Relaxed point defects in BiVO4 (I41/a)

Each is one defect in a periodic cell, named by the atoms that it adds and removes. Nearby atoms may have rearranged, and its site needn't be the most stable one. Unless it was free, the lattice is the bulk crystal's, which may come from another functional.

One O vacancy (Bi10O39V10, charge +2), loosely relaxed in r2SCAN:
59
Lattice="7.6823 2.5608 -5.8112 -2.5608 7.6823 -5.8112 7.6823 2.5608 5.8112" pbc="T T T"
O 7.035 10.316 -9.308
O 5.886 7.796 -8.245
V 5.141 9.006 -7.278
Bi 7.732 6.496 -7.249
O 3.81 8.212 -6.433
O 8.999 8.299 -6.389
O 6.417 9.79 -6.379
O 6.395 4.658 -6.326
O 1.228 7.058 -5.38
O 6.397 7.206 -5.355
O 8.955 5.705 -5.301
O 8.915 10.905 -5.289
O 11.503 12.239 -5.336
O 3.814 5.676 -5.247
Bi 2.472 8.818 -4.579
Bi 7.664 3.885 -4.384
V -0.02 6.404 -4.387
V 5.148 6.448 -4.408
V 10.261 6.403 -4.394
Bi 7.679 9.062 -4.442
V 10.231 11.57 -4.386
Bi 2.641 3.968 -4.299
O 4.451 2.662 -3.484
O 11.037 5.124 -3.479
O 0.771 5.201 -3.45
O 5.904 5.21 -3.458
O 4.456 7.716 -3.486
O 9.549 7.673 -3.47
O 10.952 10.24 -3.494
O 5.984 10.423 -3.538
O 8.438 10.32 -2.452
O 6.976 2.584 -2.392
O 1.874 2.669 -2.351
O 8.422 5.079 -2.437
O 3.305 5.161 -2.443
O 1.879 7.748 -2.388
O 12.118 7.798 -2.36
O 7.028 7.767 -2.33
Bi 10.301 3.848 -1.654
Bi 10.215 9.003 -1.612
V 2.547 1.318 -1.512
Bi 5.146 3.868 -1.492
V 2.594 6.445 -1.497
V 7.689 6.364 -1.507
V 12.812 6.537 -1.441
Bi 5.246 8.882 -1.413
O 1.276 0.57 -0.607
O 3.836 1.988 -0.551
O 6.393 5.666 -0.597
O 11.605 5.722 -0.6
O 3.891 7.127 -0.574
O 8.94 6.917 -0.497
O 6.33 3.052 0.541
O 3.833 4.586 0.496
O 6.356 8.25 0.512
Bi 5.101 6.462 1.388
V 7.08 3.543 1.986
O 7.062 5.225 2.219
O 6.015 2.809 3.252

One O vacancy (Bi10O39V10, charge +1, atomic moments summing to 0.9 μB), loosely relaxed in r2SCAN:
59
Lattice="7.6823 2.5608 -5.8112 -2.5608 7.6823 -5.8112 7.6823 2.5608 5.8112" pbc="T T T"
O 7.034 10.308 -9.326
O 5.892 7.809 -8.247
Bi 7.732 6.48 -7.258
V 5.144 9.016 -7.272
O 3.834 8.196 -6.415
O 9.012 8.314 -6.379
O 6.515 4.716 -6.319
O 6.392 9.781 -6.345
O 1.25 7.068 -5.371
O 11.479 12.271 -5.359
O 3.861 5.602 -5.302
O 8.977 5.701 -5.315
O 6.415 7.214 -5.342
O 8.899 10.899 -5.277
Bi 2.467 8.815 -4.58
Bi 7.683 3.903 -4.43
V -0.018 6.408 -4.403
V 5.162 6.43 -4.431
V 10.267 6.408 -4.395
Bi 7.662 9.069 -4.431
V 10.223 11.577 -4.397
Bi 2.626 3.954 -4.322
O 4.452 2.668 -3.494
O 11.028 5.115 -3.492
O 0.772 5.202 -3.471
O 5.912 5.207 -3.469
O 4.439 7.665 -3.507
O 9.546 7.673 -3.477
O 10.955 10.266 -3.494
O 5.945 10.373 -3.517
O 3.3 5.149 -2.459
O 8.428 5.117 -2.451
O 8.428 10.339 -2.469
O 1.875 2.638 -2.355
O 6.968 2.596 -2.372
O 1.881 7.766 -2.384
O 12.111 7.876 -2.382
O 7.01 7.773 -2.337
Bi 10.327 3.887 -1.658
Bi 10.288 8.962 -1.615
V 2.563 1.308 -1.503
Bi 5.149 3.878 -1.485
V 2.592 6.442 -1.509
V 7.679 6.376 -1.509
Bi 5.237 8.887 -1.406
V 12.79 6.555 -1.315
O 1.288 0.549 -0.6
O 3.858 1.993 -0.552
O 6.4 5.648 -0.607
O 11.46 5.651 -0.636
O 3.874 7.121 -0.577
O 8.922 6.934 -0.489
O 3.839 4.584 0.496
O 6.359 8.253 0.494
O 6.307 3.058 0.563
Bi 5.095 6.431 1.464
V 7.047 3.538 2.027
O 7.069 5.234 2.223
O 6.012 2.827 3.274

One V vacancy (Bi10O40V9, charge -5), relaxed in r2SCAN:
59
Lattice="7.6823 2.5608 -5.8112 -2.5608 7.6823 -5.8112 7.6823 2.5608 5.8112" pbc="T T T"
O 6.942 10.288 -9.339
O 5.821 7.812 -8.186
Bi 7.647 6.417 -7.449
V 5.094 9.025 -7.218
O 6.434 4.557 -6.363
O 3.81 8.234 -6.371
O 8.984 8.223 -6.353
O 6.419 9.719 -6.335
O 3.855 5.703 -5.355
O 1.269 7.098 -5.349
O 6.299 7.179 -5.26
O 9.034 10.771 -5.338
O 8.922 5.659 -5.199
O 11.576 12.262 -5.192
Bi 2.507 3.656 -4.37
Bi 7.683 3.838 -4.362
V 0.043 6.434 -4.355
V 5.079 6.36 -4.355
V 10.212 6.44 -4.365
Bi 7.496 9.013 -4.352
Bi 2.622 9.148 -4.375
V 10.278 11.479 -4.368
O 4.345 2.452 -3.456
O 5.86 5.069 -3.524
O 11.027 5.225 -3.455
O 0.755 5.189 -3.386
O 4.364 7.595 -3.38
O 9.549 7.663 -3.369
O 5.872 9.904 -3.388
O 10.935 10.253 -3.371
O 1.8 2.573 -2.386
O 6.964 2.594 -2.356
O 3.295 5.139 -2.365
O 8.396 5.087 -2.355
O 6.98 7.552 -2.372
O 1.817 7.658 -2.369
O 12.073 7.714 -2.348
O 8.398 10.214 -2.346
Bi 5.155 8.942 -1.64
V 2.5 1.256 -1.495
V 2.56 6.402 -1.455
V 12.863 6.43 -1.5
Bi 10.242 8.96 -1.454
V 7.712 6.34 -1.405
Bi 5.107 3.809 -1.27
Bi 10.262 3.873 -1.272
O 1.241 0.562 -0.557
O 8.998 7.129 -0.562
O 3.714 1.984 -0.529
O 6.387 5.64 -0.522
O 11.652 5.697 -0.535
O 3.818 7.141 -0.543
O 6.09 3.075 0.461
O 3.775 4.599 0.481
O 9.28 4.61 0.458
O 6.514 8.182 0.542
Bi 5.306 6.345 1.464
O 6.914 5.433 2.442
O 5.879 2.547 3.428

One V vacancy (Bi10O40V9, charge -4, atomic moments summing to 0.9 μB), loosely relaxed in r2SCAN:
59
Lattice="7.6823 2.5608 -5.8112 -2.5608 7.6823 -5.8112 7.6823 2.5608 5.8112" pbc="T T T"
O 6.951 10.298 -9.324
O 5.821 7.81 -8.186
Bi 7.635 6.404 -7.452
V 5.098 9.026 -7.216
O 6.431 4.555 -6.362
O 3.817 8.233 -6.366
O 8.991 8.222 -6.356
O 6.436 9.725 -6.345
O 3.847 5.692 -5.339
O 1.273 7.107 -5.335
O 6.302 7.175 -5.259
O 9.031 10.766 -5.336
O 8.919 5.666 -5.209
O 11.579 12.257 -5.203
Bi 2.499 3.663 -4.364
Bi 7.684 3.84 -4.363
V 5.079 6.36 -4.351
V 10.213 6.437 -4.368
Bi 7.504 9.013 -4.354
Bi 2.624 9.147 -4.381
V 10.275 11.486 -4.369
V 0.04 6.436 -4.349
O 5.853 5.067 -3.505
O 11.02 5.213 -3.454
O 4.351 2.466 -3.449
O 0.768 5.196 -3.381
O 4.351 7.593 -3.379
O 9.543 7.669 -3.382
O 5.871 9.909 -3.398
O 10.938 10.256 -3.38
O 1.797 2.581 -2.384
O 6.965 2.598 -2.352
O 3.306 5.12 -2.355
O 8.4 5.088 -2.352
O 6.979 7.559 -2.373
O 1.809 7.665 -2.369
O 12.076 7.707 -2.35
O 8.394 10.213 -2.351
Bi 5.156 8.951 -1.64
V 2.502 1.258 -1.498
V 2.562 6.403 -1.459
V 12.861 6.422 -1.5
Bi 10.243 8.958 -1.453
V 7.707 6.342 -1.404
Bi 5.11 3.806 -1.272
Bi 10.259 3.874 -1.278
O 1.243 0.563 -0.557
O 3.822 7.149 -0.552
O 8.992 7.124 -0.554
O 3.724 1.984 -0.534
O 6.373 5.641 -0.531
O 11.642 5.689 -0.536
O 6.098 3.078 0.455
O 3.773 4.604 0.478
O 9.267 4.598 0.469
O 6.507 8.192 0.543
Bi 5.308 6.342 1.469
O 6.924 5.426 2.426
O 5.879 2.536 3.43

One V vacancy (Bi10O40V9, charge -6, atomic moments summing to 0.9 μB), loosely relaxed in r2SCAN:
59
Lattice="7.6823 2.5608 -5.8112 -2.5608 7.6823 -5.8112 7.6823 2.5608 5.8112" pbc="T T T"
O 6.936 10.281 -9.338
O 5.831 7.787 -8.194
Bi 7.635 6.408 -7.441
V 5.092 9.015 -7.223
O 6.444 4.567 -6.363
O 3.796 8.225 -6.365
O 8.993 8.216 -6.349
O 6.436 9.723 -6.347
O 3.858 5.697 -5.353
O 1.268 7.1 -5.344
O 6.296 7.186 -5.262
O 9.031 10.768 -5.333
O 8.926 5.652 -5.201
O 11.571 12.27 -5.197
Bi 2.497 3.655 -4.381
V 0.043 6.429 -4.354
V 5.079 6.367 -4.356
V 10.214 6.441 -4.366
Bi 7.491 9.028 -4.356
Bi 2.629 9.149 -4.381
V 10.278 11.483 -4.368
Bi 7.679 3.84 -4.348
O 4.337 2.451 -3.453
O 5.866 5.081 -3.517
O 11.033 5.226 -3.455
O 0.758 5.183 -3.389
O 4.364 7.599 -3.383
O 9.543 7.668 -3.375
O 5.866 9.92 -3.391
O 10.942 10.253 -3.375
O 1.8 2.584 -2.377
O 6.947 2.613 -2.356
O 3.3 5.149 -2.372
O 1.811 7.647 -2.375
O 6.972 7.571 -2.379
O 12.068 7.716 -2.356
O 8.402 10.209 -2.351
O 8.408 5.078 -2.35
Bi 5.165 8.953 -1.634
V 2.506 1.256 -1.494
V 2.56 6.401 -1.455
V 12.858 6.424 -1.494
Bi 10.251 8.959 -1.457
V 7.708 6.348 -1.408
Bi 5.127 3.803 -1.279
Bi 10.245 3.873 -1.275
O 1.236 0.553 -0.56
O 9.008 7.136 -0.56
O 3.727 1.984 -0.527
O 6.376 5.639 -0.53
O 11.639 5.687 -0.524
O 3.81 7.149 -0.54
O 6.093 3.085 0.47
O 3.771 4.598 0.478
O 9.269 4.602 0.468
O 6.517 8.176 0.539
Bi 5.312 6.338 1.48
O 6.927 5.423 2.436
O 5.879 2.531 3.438

One Bi vacancy (Bi9O40V10, charge -3), loosely relaxed in r2SCAN:
59
Lattice="7.6823 2.5608 -5.8112 -2.5608 7.6823 -5.8112 7.6823 2.5608 5.8112" pbc="T T T"
O 7.032 10.078 -9.105
O 5.824 7.604 -8.134
Bi 7.673 6.317 -7.178
V 5.122 8.917 -7.229
O 6.302 4.606 -6.431
O 8.923 8.307 -6.364
O 3.86 8.15 -6.292
O 6.384 9.677 -6.316
O 9.128 5.748 -5.442
O 11.359 12.172 -5.435
O 6.48 7.103 -5.264
O 3.832 5.645 -5.244
O 1.287 7.153 -5.243
O 8.914 10.831 -5.245
Bi 2.564 3.845 -4.37
V -0.021 6.389 -4.355
V 5.137 6.407 -4.356
V 10.254 6.376 -4.376
Bi 2.556 8.954 -4.371
Bi 7.689 8.955 -4.357
V 10.23 11.54 -4.374
O 4.416 2.636 -3.463
O 10.948 5.039 -3.462
O 0.692 5.075 -3.482
O 4.432 7.725 -3.484
O 9.491 7.681 -3.489
O 10.995 10.234 -3.486
O 5.861 10.262 -3.434
O 5.768 5.28 -3.294
O 1.842 2.542 -2.412
O 3.21 5.084 -2.365
O 1.907 7.717 -2.366
O 11.997 7.66 -2.434
O 8.486 10.261 -2.435
O 6.909 2.457 -2.295
O 8.444 5.216 -2.292
O 6.975 7.759 -2.324
Bi 5.204 3.833 -1.551
V 2.605 1.281 -1.498
Bi 10.158 3.845 -1.548
V 2.558 6.401 -1.457
V 12.759 6.399 -1.496
Bi 10.241 8.962 -1.453
V 7.677 6.445 -1.419
Bi 5.128 9.044 -1.365
O 1.379 0.51 -0.624
O 3.92 1.981 -0.595
O 11.443 5.693 -0.594
O 6.411 5.683 -0.508
O 3.873 7.051 -0.548
O 8.938 7.204 -0.48
O 6.427 3.099 0.519
O 8.94 4.576 0.521
O 6.325 8.254 0.544
O 3.891 4.529 0.568
V 7.682 3.835 1.448
Bi 5.112 6.405 1.453
O 6.946 5.095 2.373
O 5.835 2.577 3.4

One interstitial O atom (Bi10O41V10, charge -2), loosely relaxed in r2SCAN:
61
Lattice="7.6823 2.5608 -5.8112 -2.5608 7.6823 -5.8112 7.6823 2.5608 5.8112" pbc="T T T"
O 7.008 10.209 -9.262
O 5.904 7.743 -8.156
Bi 7.63 6.421 -7.353
V 5.088 8.969 -7.256
O 8.757 8.165 -6.447
O 6.365 4.441 -6.303
O 3.858 8.218 -6.281
O 6.35 9.687 -6.296
O 6.385 7.046 -5.366
O 1.289 7.08 -5.267
O 11.437 12.047 -5.307
O 8.906 5.629 -5.215
O 3.826 5.658 -5.233
O 10.298 9.515 -5.109
O 8.529 11.118 -5.057
Bi 7.872 9.026 -4.504
V -0.008 6.351 -4.379
V 5.142 6.408 -4.391
Bi 2.593 8.978 -4.373
Bi 2.599 3.748 -4.328
Bi 7.682 3.824 -4.345
V 10.218 6.339 -4.334
V 10.203 11.395 -4.327
O 4.488 2.618 -3.459
O 0.699 5.035 -3.492
O 4.466 7.766 -3.539
O 5.876 10.314 -3.515
O 5.86 5.15 -3.431
O 10.996 5.092 -3.442
O 9.564 7.58 -3.355
O 11.082 10.542 -3.071
O 1.881 2.534 -2.4
O 8.431 5.102 -2.416
O 8.432 10.198 -2.357
O 7.02 2.671 -2.286
O 3.17 5.074 -2.256
O 6.969 7.629 -2.344
O 12.113 7.713 -2.343
O 1.961 7.676 -2.127
Bi 5.2 8.906 -1.581
V 2.587 1.259 -1.469
Bi 5.086 3.856 -1.496
V 12.798 6.373 -1.492
Bi 10.193 3.853 -1.359
V 7.711 6.363 -1.435
Bi 10.271 8.938 -1.394
V 2.616 6.397 -1.223
O 4.338 6.969 -0.915
O 11.469 5.688 -0.609
O 1.322 0.586 -0.525
O 3.86 1.986 -0.541
O 6.489 5.601 -0.498
O 8.976 7.126 -0.531
O 8.839 4.654 0.436
O 3.772 4.54 0.501
O 6.386 8.266 0.489
O 6.298 3.068 0.556
Bi 4.806 6.516 1.264
V 7.624 3.854 1.404
O 6.938 5.057 2.387
O 5.83 2.536 3.39

One interstitial O atom (Bi10O41V10, charge -1, atomic moments summing to 0.9 μB), loosely relaxed in r2SCAN:
61
Lattice="7.6823 2.5608 -5.8112 -2.5608 7.6823 -5.8112 7.6823 2.5608 5.8112" pbc="T T T"
O 6.985 10.218 -9.24
O 5.854 7.697 -8.17
Bi 7.636 6.414 -7.304
V 5.084 8.958 -7.264
O 8.789 8.214 -6.394
O 6.372 4.498 -6.327
O 3.835 8.229 -6.309
O 6.341 9.671 -6.303
O 10.61 9.637 -5.401
O 1.275 7.095 -5.255
O 6.387 7.06 -5.336
O 11.496 12.155 -5.294
O 3.819 5.655 -5.242
O 8.934 5.668 -5.236
O 8.64 10.934 -5.048
Bi 7.666 3.822 -4.352
V -0.015 6.372 -4.36
V 5.115 6.406 -4.378
Bi 2.574 8.985 -4.373
Bi 7.658 8.971 -4.4
Bi 2.578 3.793 -4.327
V 10.224 6.379 -4.336
V 10.212 11.459 -4.347
O 4.464 2.631 -3.48
O 0.693 5.076 -3.462
O 4.45 7.765 -3.536
O 5.842 10.3 -3.485
O 10.966 5.116 -3.422
O 5.837 5.158 -3.412
O 9.549 7.703 -3.443
O 10.966 10.484 -3.151
O 1.853 2.523 -2.386
O 8.434 5.118 -2.393
O 6.995 2.631 -2.317
O 3.18 5.04 -2.287
O 6.951 7.634 -2.323
O 12.074 7.679 -2.347
O 8.346 10.169 -2.314
O 1.944 7.667 -2.208
Bi 5.085 3.84 -1.49
V 12.783 6.374 -1.465
Bi 5.161 8.95 -1.5
V 2.556 1.259 -1.439
Bi 10.206 3.829 -1.376
V 7.712 6.368 -1.423
Bi 10.231 8.958 -1.428
V 2.57 6.37 -1.302
O 4.39 6.89 -0.974
O 3.864 1.98 -0.558
O 11.494 5.641 -0.552
O 1.287 0.589 -0.481
O 8.988 7.121 -0.537
O 6.528 5.583 -0.438
O 3.818 4.52 0.521
O 8.912 4.601 0.477
O 6.38 8.241 0.513
O 6.331 3.076 0.557
Bi 5.046 6.413 1.323
V 7.638 3.859 1.406
O 6.934 5.104 2.359
O 5.821 2.552 3.409

One interstitial V atom (Bi10O40V11, charge +5), loosely relaxed in r2SCAN:
61
Lattice="7.6823 2.5608 -5.8112 -2.5608 7.6823 -5.8112 7.6823 2.5608 5.8112" pbc="T T T"
O 6.912 10.158 -9.197
O 5.745 7.563 -8.204
Bi 7.697 6.378 -7.272
V 5.123 8.934 -7.316
O 9.235 8.299 -6.482
O 6.42 4.624 -6.359
O 6.438 9.567 -6.404
O 3.885 8.279 -6.331
O 3.836 5.559 -5.35
O 9.118 5.666 -5.298
O 1.332 7.165 -5.287
O 8.977 10.486 -5.34
O 11.635 12.349 -5.194
O 6.308 7.1 -5.147
V 10.154 8.784 -5.144
V 10.163 11.683 -4.567
Bi 2.461 3.727 -4.387
V 5.1 6.213 -4.364
Bi 2.539 9.043 -4.442
Bi 7.741 3.831 -4.335
V 0.064 6.426 -4.342
Bi 7.253 9.07 -4.17
V 10.049 6.223 -4.032
O 10.912 10.135 -3.908
O 9.329 8.027 -3.708
O 11.016 4.938 -3.495
O 5.862 4.974 -3.47
O 0.69 5.074 -3.482
O 4.401 2.394 -3.353
O 5.556 10.232 -3.346
O 4.248 7.357 -3.215
O 8.685 5.597 -2.707
O 3.27 4.965 -2.532
O 1.731 7.604 -2.548
O 8.285 10.296 -2.36
O 1.812 2.563 -2.313
O 6.96 2.607 -2.34
O 6.902 7.813 -2.288
O 11.757 7.334 -2.209
V 3.027 6.576 -2.085
Bi 5.204 3.749 -1.472
V 7.764 6.534 -1.515
V 2.582 1.324 -1.388
Bi 10.328 3.606 -1.39
V 12.755 6.32 -1.26
Bi 10.271 8.992 -1.345
Bi 5.169 9.144 -1.287
O 6.647 5.616 -0.627
O 3.82 7.001 -0.569
O 1.287 0.574 -0.463
O 3.945 2.026 -0.52
O 9.039 7.194 -0.544
O 11.735 5.28 -0.148
O 6.456 8.25 0.523
O 6.259 3.262 0.58
O 8.961 4.386 0.59
O 3.563 4.77 0.818
V 7.59 3.879 1.486
Bi 5.457 6.501 1.476
O 7.008 5.206 2.452
O 5.749 2.542 3.582

One interstitial V atom (Bi10O40V11, charge +4, atomic moments summing to 0.9 μB), loosely relaxed in r2SCAN:
61
Lattice="7.6823 2.5608 -5.8112 -2.5608 7.6823 -5.8112 7.6823 2.5608 5.8112" pbc="T T T"
O 6.904 10.164 -9.194
O 5.762 7.576 -8.21
Bi 7.707 6.381 -7.268
V 5.126 8.939 -7.315
O 9.267 8.3 -6.535
O 6.451 4.616 -6.358
O 3.87 8.285 -6.355
O 6.428 9.573 -6.393
O 8.994 10.552 -5.355
O 3.828 5.587 -5.334
O 9.048 5.692 -5.28
O 1.309 7.163 -5.286
V 10.144 8.793 -5.154
O 11.618 12.313 -5.21
O 6.275 7.112 -5.136
V 10.182 11.621 -4.525
Bi 2.49 3.734 -4.409
Bi 2.509 9.049 -4.41
Bi 7.724 3.841 -4.328
V 5.072 6.24 -4.327
V 0.048 6.422 -4.343
Bi 7.307 9.043 -4.172
V 10.085 6.274 -4.093
O 10.914 10.116 -3.816
O 9.353 7.934 -3.624
O 10.994 4.945 -3.46
O 5.855 4.983 -3.463
O 0.703 5.088 -3.481
O 4.39 2.403 -3.372
O 5.608 10.212 -3.354
O 4.22 7.382 -3.196
O 3.307 4.981 -2.559
O 8.641 5.47 -2.644
O 1.724 7.642 -2.554
O 8.297 10.284 -2.363
O 1.812 2.566 -2.31
O 6.957 2.617 -2.337
O 6.892 7.774 -2.313
O 11.851 7.426 -2.233
V 2.976 6.567 -2.05
Bi 5.197 3.758 -1.464
V 7.761 6.495 -1.525
V 2.577 1.315 -1.394
Bi 10.306 3.661 -1.44
Bi 10.266 8.988 -1.37
V 12.78 6.344 -1.283
Bi 5.156 9.111 -1.292
O 6.624 5.614 -0.61
O 3.824 7.03 -0.584
O 9.042 7.171 -0.565
O 1.289 0.569 -0.473
O 3.917 2.025 -0.511
O 11.708 5.374 -0.212
O 6.446 8.235 0.528
O 6.28 3.247 0.589
O 8.956 4.399 0.591
O 3.614 4.695 0.794
V 7.607 3.863 1.494
Bi 5.436 6.464 1.49
O 7.016 5.194 2.457
O 5.774 2.554 3.555

One interstitial Bi atom (Bi11O40V10, charge +5), loosely relaxed in r2SCAN:
61
Lattice="7.6823 2.5608 -5.8112 -2.5608 7.6823 -5.8112 7.6823 2.5608 5.8112" pbc="T T T"
Bi 5.112 8.928 -9.658
O 7.174 9.851 -9.387
O 5.687 7.79 -7.849
Bi 7.742 6.447 -7.418
V 5.098 9.005 -6.714
O 9.005 8.219 -6.495
O 6.461 4.68 -6.363
O 3.734 8.154 -6.067
O 6.478 9.792 -6.027
O 8.798 5.9 -5.354
O 1.456 7.206 -5.42
O 8.8 10.696 -5.426
O 3.76 5.51 -5.302
O 6.203 7.22 -5.295
V 0.278 6.225 -4.661
V 9.947 11.7 -4.655
Bi 7.659 4.275 -4.569
Bi 2.551 3.84 -4.453
V 5.002 6.433 -4.377
V 10.238 6.393 -4.441
Bi 7.771 8.905 -4.324
Bi 2.462 9.004 -4.338
O 4.187 2.722 -3.588
O 0.907 4.956 -3.594
O 10.729 5.059 -3.532
O 5.866 5.197 -3.526
O 9.751 7.736 -3.541
O 10.716 10.64 -3.55
O 4.29 7.673 -3.391
O 5.94 10.23 -3.389
O 1.77 2.597 -2.522
O 3.326 5.066 -2.519
O 12.122 7.484 -2.356
O 6.977 7.645 -2.352
O 1.827 7.741 -2.394
O 8.398 10.16 -2.377
O 8.359 5.301 -2.341
O 7.108 2.493 -2.099
V 2.517 1.27 -1.578
Bi 5.048 3.799 -1.625
V 2.588 6.405 -1.579
Bi 5.112 8.954 -1.636
Bi 10.214 3.787 -1.451
Bi 10.275 9.015 -1.45
V 12.826 6.347 -1.34
V 7.65 6.446 -1.34
O 3.766 2.016 -0.671
O 1.276 0.64 -0.567
O 6.327 5.547 -0.557
O 3.827 7.031 -0.57
O 11.478 5.511 -0.423
O 9.011 7.267 -0.433
O 6.588 8.095 0.325
O 13.903 4.7 0.353
O 6.611 2.982 0.47
O 4.003 4.327 0.46
O 9.052 4.716 0.518
Bi 5.148 5.924 1.248
V 7.806 3.772 1.41
O 6.928 4.998 2.257
O 5.81 2.573 3.471

One interstitial Bi atom (Bi11O40V10, charge +3), loosely relaxed in r2SCAN:
61
Lattice="7.6823 2.5608 -5.8112 -2.5608 7.6823 -5.8112 7.6823 2.5608 5.8112" pbc="T T T"
O 6.905 10.186 -9.192
O 5.937 7.59 -8.176
V 5.069 8.904 -7.36
Bi 7.731 6.314 -7.183
O 9.062 8.364 -6.678
O 3.865 8.185 -6.37
O 6.402 4.615 -6.338
O 6.236 9.591 -6.336
O 3.811 5.546 -5.329
O 8.934 5.575 -5.277
O 1.306 7.206 -5.325
O 11.559 12.373 -5.275
O 6.316 7.088 -5.197
O 9.207 10.976 -5.175
Bi 10.19 8.952 -4.847
Bi 2.512 3.742 -4.414
V 0.042 6.461 -4.359
Bi 2.6 9.002 -4.414
Bi 7.7 3.836 -4.321
V 5.05 6.266 -4.328
V 10.159 6.112 -4.201
Bi 7.191 8.872 -4.206
V 10.36 11.792 -4.194
O 0.799 5.218 -3.464
O 4.363 2.773 -3.381
O 10.987 4.843 -3.405
O 5.915 5.102 -3.383
O 4.276 7.484 -3.399
O 5.64 10.068 -3.414
O 11.122 10.446 -3.355
O 9.39 7.397 -3.298
O 3.345 5.021 -2.661
O 1.798 7.763 -2.64
O 6.832 2.556 -2.394
O 6.852 7.725 -2.363
O 12.1 7.674 -2.413
O 8.383 10.232 -2.423
O 1.827 2.474 -2.348
O 8.511 5.055 -2.347
V 2.613 6.409 -1.967
Bi 10.267 3.777 -1.482
Bi 5.113 3.856 -1.482
V 7.73 6.409 -1.536
V 2.598 1.232 -1.431
V 12.773 6.429 -1.427
Bi 10.244 8.932 -1.274
Bi 5.084 9.014 -1.335
O 3.78 6.977 -0.776
O 3.909 2.001 -0.575
O 11.437 5.658 -0.602
O 1.301 0.478 -0.523
O 6.547 5.723 -0.53
O 8.917 7.136 -0.533
O 6.363 3.285 0.557
O 8.993 4.34 0.573
O 6.421 8.239 0.589
O 3.626 4.415 0.66
V 7.671 3.81 1.48
Bi 5.566 6.425 1.605
O 7.144 5.227 2.397
O 5.836 2.63 3.457

One interstitial Bi atom (Bi11O40V10, charge +2, atomic moments summing to 0.9 μB), loosely relaxed in r2SCAN:
61
Lattice="7.6823 2.5608 -5.8112 -2.5608 7.6823 -5.8112 7.6823 2.5608 5.8112" pbc="T T T"
O 6.907 10.202 -9.211
O 5.963 7.623 -8.196
V 5.07 8.911 -7.35
Bi 7.796 6.419 -7.193
O 8.989 8.355 -6.719
O 3.858 8.188 -6.373
O 6.385 4.6 -6.295
O 6.231 9.606 -6.335
O 3.814 5.536 -5.337
O 1.301 7.22 -5.333
O 8.897 5.62 -5.246
O 6.278 7.12 -5.18
O 9.212 10.979 -5.17
O 11.595 12.313 -5.238
Bi 10.202 8.943 -5.063
Bi 2.549 3.73 -4.405
Bi 7.69 3.834 -4.352
V 0.061 6.473 -4.358
Bi 2.563 9.021 -4.392
V 5.042 6.256 -4.337
V 10.121 6.149 -4.159
Bi 7.248 8.889 -4.164
V 10.381 11.743 -4.158
O 10.98 4.897 -3.373
O 5.905 5.085 -3.402
O 0.906 5.277 -3.445
O 4.166 7.42 -3.389
O 5.646 10.053 -3.402
O 4.364 2.711 -3.349
O 9.393 7.476 -3.294
O 11.095 10.384 -3.329
O 3.378 4.9 -2.627
O 1.75 7.87 -2.61
O 6.836 2.539 -2.408
O 8.516 5.089 -2.386
O 6.823 7.695 -2.374
O 12.113 7.702 -2.395
O 8.356 10.204 -2.402
O 1.812 2.476 -2.339
V 2.626 6.412 -2.148
Bi 10.286 3.756 -1.489
Bi 5.091 3.865 -1.488
V 7.731 6.403 -1.529
V 2.576 1.228 -1.42
V 12.792 6.437 -1.416
Bi 5.037 8.937 -1.33
Bi 10.247 8.938 -1.341
O 3.849 6.98 -0.832
O 3.884 1.997 -0.572
O 11.471 5.652 -0.592
O 1.302 0.496 -0.49
O 6.562 5.704 -0.527
O 8.931 7.132 -0.546
O 6.368 3.287 0.583
O 8.987 4.335 0.6
O 6.469 8.213 0.599
O 3.614 4.382 0.671
V 7.672 3.809 1.512
Bi 5.529 6.418 1.638
O 7.142 5.247 2.403
O 5.859 2.639 3.462

O in place of one V atom (Bi10O41V9, charge -1), loosely relaxed in r2SCAN:
60
Lattice="7.6823 2.5608 -5.8112 -2.5608 7.6823 -5.8112 7.6823 2.5608 5.8112" pbc="T T T"
O 6.958 10.157 -9.257
O 5.815 7.709 -8.091
Bi 7.708 6.437 -7.164
V 5.143 9.011 -7.197
O 8.912 8.228 -6.448
O 6.459 4.536 -6.329
O 3.835 8.377 -6.286
O 6.412 9.742 -6.24
O 3.863 5.71 -5.316
O 8.91 5.736 -5.28
O 6.389 7.112 -5.246
O 1.344 7.186 -5.222
O 8.824 10.888 -5.238
O 11.457 12.29 -5.228
Bi 2.413 3.8 -4.508
Bi 7.692 3.789 -4.383
V 5.12 6.343 -4.35
V 0.02 6.376 -4.371
V 10.195 11.536 -4.357
V 10.25 6.383 -4.348
Bi 7.585 9.003 -4.254
Bi 2.504 8.904 -4.249
O 5.816 4.991 -3.487
O 0.71 5.061 -3.461
O 10.971 5.063 -3.48
O 10.95 10.216 -3.515
O 4.395 7.561 -3.368
O 4.398 2.506 -3.347
O 9.648 7.614 -3.346
O 5.954 9.926 -3.336
O 1.87 7.642 -2.451
O 1.772 2.527 -2.395
O 8.384 5.164 -2.444
O 12.193 7.653 -2.371
O 7.015 2.604 -2.344
O 3.331 5.095 -2.336
O 7.068 7.562 -2.253
O 8.478 10.231 -2.323
Bi 5.078 3.842 -1.572
Bi 5.262 8.961 -1.604
V 2.548 1.286 -1.477
V 2.552 6.378 -1.485
V 12.852 6.379 -1.434
Bi 10.272 8.994 -1.442
Bi 10.145 3.883 -1.307
V 7.773 6.278 -1.296
O 6.292 5.661 -0.582
O 1.308 0.534 -0.522
O 3.764 2.046 -0.521
O 11.533 5.697 -0.534
O 9.041 7.354 -0.516
O 3.717 7.104 -0.446
O 8.863 5 0.087
O 3.812 4.591 0.537
O 6.437 8.21 0.532
O 6.383 3.272 0.717
Bi 5.004 6.431 1.328
O 7.304 3.912 1.397
O 6.816 4.882 2.144
O 5.858 2.514 3.47
